Relaxed structures: P63/mmc Tm(0001) on Fm-3m Cs2GeF6(111)

3 cells of Tm(0001) on 1 of Cs2GeF6(111), with [01-10] along [10-1]; the film is strained by +1.7% and +1.7% in the plane and −1.2% along its normal. The learned potential PET-MAD placed the film on the substrate, for up to three pairs of terminations. DFT then relaxed up to 6 Å on each side of the interface, with the rest of the substrate held and the rest of the film rigid, and the same atoms of each slab alone.

The interface (Cs8F24Ge4Tm15), relaxed in r2SCAN+rVV10:
51
Lattice="6.248 0 0 -3.124 5.4109 0 0 0 46.08" pbc="T T F"
Cs 0.001 3.604 6.883
F 1.285 0.745 7.087
F 4.955 0.741 7.088
F 3.121 3.922 7.086
Ge 6.247 0 8.102
F -0.006 1.473 9.161
F -1.85 4.674 9.16
F 1.847 4.672 9.161
Cs 3.127 1.805 9.441
Cs 0 0 11.995
F 3.124 0.324 12.224
F 1.842 2.544 12.224
F 4.406 2.544 12.224
Ge 3.124 1.804 13.271
F 1.842 1.064 14.317
F 4.406 1.064 14.317
F 3.124 3.284 14.317
Cs 0 3.607 14.546
Cs 3.124 1.804 17.097
F 0 2.127 17.325
F -1.282 4.347 17.325
F 1.282 4.347 17.325
Ge 0 3.607 18.372
F -1.282 2.867 19.419
F 1.282 2.867 19.419
F 0 5.087 19.419
Cs 0 0 19.647
Cs -0.026 3.62 22.218
F 5.014 0.714 22.354
F 1.3 0.671 22.702
F 3.197 3.95 22.697
Ge 6.122 0.071 23.644
F -0.213 1.642 24.489
F 1.592 4.765 24.479
Cs 3.045 1.848 24.657
F -2.189 4.87 25.05
Tm -2.323 4.954 27.544
Tm 0.795 3.184 28.084
Tm 3.919 1.357 28.238
Tm 1.799 1.334 30.647
Tm -1.295 3.217 30.644
Tm 1.881 4.959 30.651
Tm 3.921 1.371 33.363
Tm 0.797 3.175 33.363
Tm -2.327 4.978 33.363
Tm 1.835 1.364 36.225
Tm -1.289 3.167 36.225
Tm 1.835 4.971 36.225
Tm 3.92 1.357 38.974
Tm 0.796 3.161 38.974
Tm -2.328 4.965 38.974

The strained slab of P63/mmc Tm(0001) alone (Tm15), relaxed in r2SCAN+rVV10:
15
Lattice="6.248 0 0 -3.124 5.4109 0 0 0 25.6" pbc="T T F"
Tm 3.929 1.35 7.411
Tm 0.805 3.154 7.412
Tm -2.319 4.957 7.412
Tm 1.855 1.366 10.077
Tm -1.269 3.17 10.077
Tm 1.855 4.974 10.077
Tm 3.939 1.368 12.812
Tm 0.815 3.172 12.812
Tm -2.309 4.976 12.812
Tm 1.854 1.361 15.674
Tm -1.27 3.165 15.674
Tm 1.854 4.968 15.674
Tm 3.939 1.355 18.422
Tm 0.814 3.158 18.422
Tm -2.309 4.962 18.422
